Relaxed structures: R-3 CaMgC2O6(10-11) on P21/c TaON(100)

2 cells of CaMgC2O6(10-11) on 2 of TaON(100), with [1-210] along [010]; the film is strained by +4.8% and −4.9% in the plane and +0.4% along its normal. The learned potential PET-MAD placed the film on the substrate, for up to three pairs of terminations. DFT then relaxed up to 6 Å on each side of the interface, with the rest of the substrate held and the rest of the film rigid, and the same atoms of each slab alone.

The interface (20 C, 10 Ca, 10 Mg, 32 N, 92 O and 32 Ta atoms), relaxed in r2SCAN+rVV10:
196
Lattice="5.0313 0 0 0 10.3478 0 0 0 53.76" pbc="T T F"
O 1.169 0.209 6.807
O 1.349 2.797 6.807
O 1.169 5.383 6.807
O 1.349 7.971 6.807
Ta 2.158 1.402 7.949
Ta 2.158 6.575 7.949
Ta 0.357 3.987 7.952
Ta 0.357 9.161 7.952
N 3.767 0.172 8.54
N 3.779 2.757 8.543
N 3.767 5.346 8.54
N 3.779 7.931 8.543
N 1.295 0.059 9.294
N 1.22 2.645 9.295
N 1.295 5.233 9.294
N 1.22 7.819 9.295
Ta 4.754 1.399 9.909
Ta 2.793 3.986 9.907
Ta 4.754 6.573 9.909
Ta 2.793 9.16 9.907
O 3.395 2.288 11.035
O 4.152 4.875 11.034
O 3.395 7.462 11.035
O 4.152 10.049 11.034
O 0.858 1.373 11.688
O 1.659 3.96 11.686
O 0.858 6.547 11.688
O 1.659 9.134 11.686
Ta 2.291 2.242 12.792
Ta 0.225 4.829 12.792
Ta 2.291 7.416 12.792
Ta 0.225 10.003 12.792
N 3.742 0.995 13.523
N 3.805 3.582 13.523
N 3.742 6.169 13.523
N 3.805 8.756 13.523
N 1.29 0.886 14.082
N 1.226 3.473 14.082
N 1.29 6.06 14.082
N 1.226 8.647 14.082
Ta 4.807 2.226 14.813
Ta 2.74 4.813 14.813
Ta 4.807 7.4 14.813
Ta 2.74 9.987 14.813
O 4.168 0.496 15.937
O 3.379 3.083 15.937
O 4.168 5.67 15.937
O 3.379 8.257 15.937
O 0.864 2.208 16.555
O 1.652 4.795 16.555
O 0.864 7.382 16.555
O 1.652 9.969 16.555
Ta 0.225 0.478 17.68
Ta 2.291 3.065 17.68
Ta 0.225 5.652 17.68
Ta 2.291 8.239 17.68
N 3.742 1.818 18.411
N 3.805 4.405 18.411
N 3.742 6.992 18.411
N 3.805 9.579 18.411
N 1.29 1.709 18.97
N 1.226 4.296 18.97
N 1.29 6.883 18.97
N 1.226 9.47 18.97
Ta 2.74 0.463 19.701
Ta 4.807 3.049 19.701
Ta 2.74 5.636 19.701
Ta 4.807 8.223 19.701
O 4.167 1.323 20.834
O 3.376 3.89 20.821
O 4.187 6.483 20.794
O 3.369 9.087 20.811
O 1.657 5.609 21.432
O 0.872 8.201 21.445
O 1.633 0.44 21.466
O 0.873 3.013 21.475
Ta 0.248 6.461 22.531
Ta 0.255 1.318 22.622
Ta 2.272 3.86 22.587
Ta 2.248 9.085 22.56
N 3.724 7.814 23.15
N 3.789 0.055 23.241
N 3.81 5.223 23.172
N 3.749 2.626 23.303
N 1.204 5.136 23.84
N 1.254 7.715 23.927
N 1.232 10.292 23.946
N 1.3 2.551 23.979
Ta 2.805 6.508 24.448
Ta 4.687 9.047 24.518
Ta 4.715 3.948 24.57
Ta 2.852 1.261 24.672
O 3.282 4.92 25.544
O 3.878 7.51 25.651
O 3.755 10.127 25.724
O 4.028 2.438 25.775
O 0.588 4.498 26.49
O 1.899 1.289 26.589
Ca 2.586 3.53 27.138
C 1.887 0.454 27.604
C 0.275 5.017 27.629
O 0.801 10.229 27.88
O 4.127 5.048 28.105
O 2.908 0.306 28.374
O 1.259 5.381 28.371
Mg 4.637 1.204 28.696
O 4.283 7.762 28.717
Mg 2.688 6.644 28.79
O 1.147 2.685 28.9
O 3.34 2.759 29.382
O 1.292 7.911 29.609
C 0.001 7.976 29.709
C 2.102 2.806 29.761
O 0.361 0.614 30.508
O 2.974 5.718 30.535
Ca 4.886 4.403 30.55
Ca 2.424 9.601 30.626
O 4.499 8.289 30.857
O 1.803 3.089 30.961
C 4.918 0.884 31.672
C 2.426 6.011 31.667
O 3.637 0.925 31.823
O 1.148 6.019 31.787
O 0.686 1.07 32.66
Mg 2.398 2.318 32.7
O 4.108 3.568 32.741
O 3.202 6.244 32.66
Mg 4.914 7.492 32.7
O 1.593 8.742 32.741
O 1.153 3.751 33.579
O 3.669 8.925 33.579
C 4.901 3.772 33.74
C 2.385 8.946 33.74
O 2.922 1.618 34.539
O 0.407 6.792 34.539
Ca 4.911 0.235 34.72
Ca 2.396 5.409 34.72
O 4.394 4.035 34.898
O 1.878 9.208 34.898
C 2.411 1.879 35.696
C 4.927 7.052 35.696
O 1.129 1.893 35.856
O 3.645 7.066 35.856
O 3.202 2.076 36.696
Mg 4.914 3.324 36.737
O 0.686 7.25 36.696
Mg 2.398 8.498 36.737
O 1.593 4.574 36.778
O 4.108 9.748 36.778
O 3.669 4.757 37.616
O 1.153 9.931 37.616
C 2.385 4.778 37.777
C 4.901 9.952 37.777
O 0.407 2.624 38.576
O 2.922 7.798 38.576
Ca 2.396 1.241 38.756
Ca 4.911 6.415 38.756
O 1.878 5.04 38.935
O 4.394 10.214 38.935
C 4.927 2.885 39.732
C 2.411 8.058 39.732
O 3.645 2.898 39.893
O 1.129 8.072 39.893
O 0.686 3.082 40.733
O 3.202 8.256 40.733
O 1.593 0.406 40.814
Mg 2.398 4.33 40.773
O 4.108 5.58 40.814
Mg 4.914 9.504 40.773
O 3.664 0.554 41.667
O 1.131 5.699 41.689
C 2.386 0.586 41.807
C 4.889 5.717 41.833
O 2.898 3.452 42.465
O 0.391 8.664 42.546
Ca 4.919 2.193 42.834
Ca 2.42 7.398 42.816
O 1.889 0.841 42.973
O 4.374 5.907 42.997
C 2.56 3.616 43.68
C 0.004 8.911 43.76
O 1.327 3.639 44.049
O 3.76 8.933 44.002
O 3.512 3.659 44.548
O 1.79 6.358 44.75
O 0.869 9.072 44.665
Mg 2.465 10.305 44.7
Mg 0.043 5.272 44.837
O 4.222 1.083 45.131
O 1.325 1.205 45.847
C 2.337 5.791 45.775
C 0.062 1.505 45.982
O 3.574 5.867 46.034
Ca 2.551 3.031 46.538
O 1.53 5.054 46.485
O 4.763 2.294 46.927

The strained slab of R-3 CaMgC2O6(10-11) alone (20 C, 10 Ca, 10 Mg and 60 O atoms), relaxed in r2SCAN+rVV10:
100
Lattice="5.0313 0 0 0 10.3478 0 0 0 33.6" pbc="T T F"
O 0.014 4.314 6.641
Ca 2.237 3.592 6.981
O 3.27 1.581 7.075
O 1.22 0.768 7.497
C 4.713 5.108 7.584
O 3.447 5.405 7.715
C 2.457 0.836 7.771
O 0.553 5.54 8.434
Mg 4.745 1.373 8.694
O 2.995 0.259 8.791
Mg 2.308 6.667 8.842
O 3.909 7.896 8.87
O 1.281 2.967 8.979
O 3.462 2.987 9.503
O 1.022 8.053 9.527
C 4.776 8.067 9.771
C 2.224 3.014 9.861
O 0.409 0.723 10.538
O 2.89 5.788 10.568
Ca 4.893 4.44 10.71
Ca 2.354 9.582 10.732
O 4.389 8.319 10.986
O 1.877 3.185 11.071
C 4.921 0.912 11.704
C 2.394 6.046 11.732
O 3.642 0.928 11.845
O 1.116 6.075 11.874
O 0.669 1.055 12.726
O 3.185 6.229 12.726
Mg 2.381 2.303 12.766
O 4.092 3.553 12.807
Mg 4.897 7.477 12.766
O 1.576 8.726 12.807
O 1.137 3.736 13.645
O 3.652 8.91 13.645
C 4.884 3.757 13.806
C 2.369 8.931 13.806
O 2.906 1.603 14.605
O 0.39 6.777 14.605
Ca 4.895 0.22 14.786
Ca 2.379 5.394 14.786
O 4.377 4.019 14.964
O 1.861 9.193 14.964
C 2.395 1.863 15.761
C 4.91 7.037 15.761
O 1.113 1.877 15.922
O 3.628 7.051 15.922
O 3.185 2.061 16.762
Mg 4.897 3.309 16.802
O 1.576 4.559 16.843
O 0.669 7.235 16.762
Mg 2.381 8.483 16.802
O 4.092 9.732 16.843
O 3.652 4.742 17.681
O 1.137 9.916 17.681
C 2.369 4.763 17.843
C 4.884 9.937 17.843
O 0.39 2.609 18.641
O 2.906 7.782 18.641
Ca 2.379 1.226 18.822
Ca 4.895 6.399 18.822
O 1.861 5.026 19
O 4.377 10.199 19
C 4.91 2.869 19.798
C 2.395 8.043 19.798
O 3.628 2.884 19.959
O 1.113 8.057 19.959
O 0.669 3.067 20.798
Mg 2.381 4.315 20.839
O 3.185 8.241 20.798
Mg 4.897 9.489 20.839
O 1.576 0.391 20.88
O 4.092 5.565 20.88
O 3.647 0.539 21.733
O 1.115 5.684 21.755
C 2.37 0.571 21.872
C 4.872 5.702 21.899
O 2.881 3.437 22.531
O 0.375 8.649 22.612
Ca 4.902 2.178 22.9
Ca 2.403 7.383 22.881
O 1.872 0.826 23.038
O 4.357 5.892 23.062
C 2.543 3.601 23.745
C 5.019 8.896 23.826
O 1.311 3.624 24.115
O 3.743 8.918 24.068
O 3.495 3.644 24.614
O 0.853 9.057 24.73
O 1.773 6.343 24.815
Mg 2.449 10.29 24.765
Mg 0.026 5.257 24.903
O 4.205 1.068 25.197
C 2.321 5.776 25.84
O 1.308 1.19 25.912
C 0.045 1.49 26.048
O 3.558 5.852 26.1
Ca 2.534 3.017 26.604
O 1.513 5.039 26.551
O 4.747 2.279 26.992
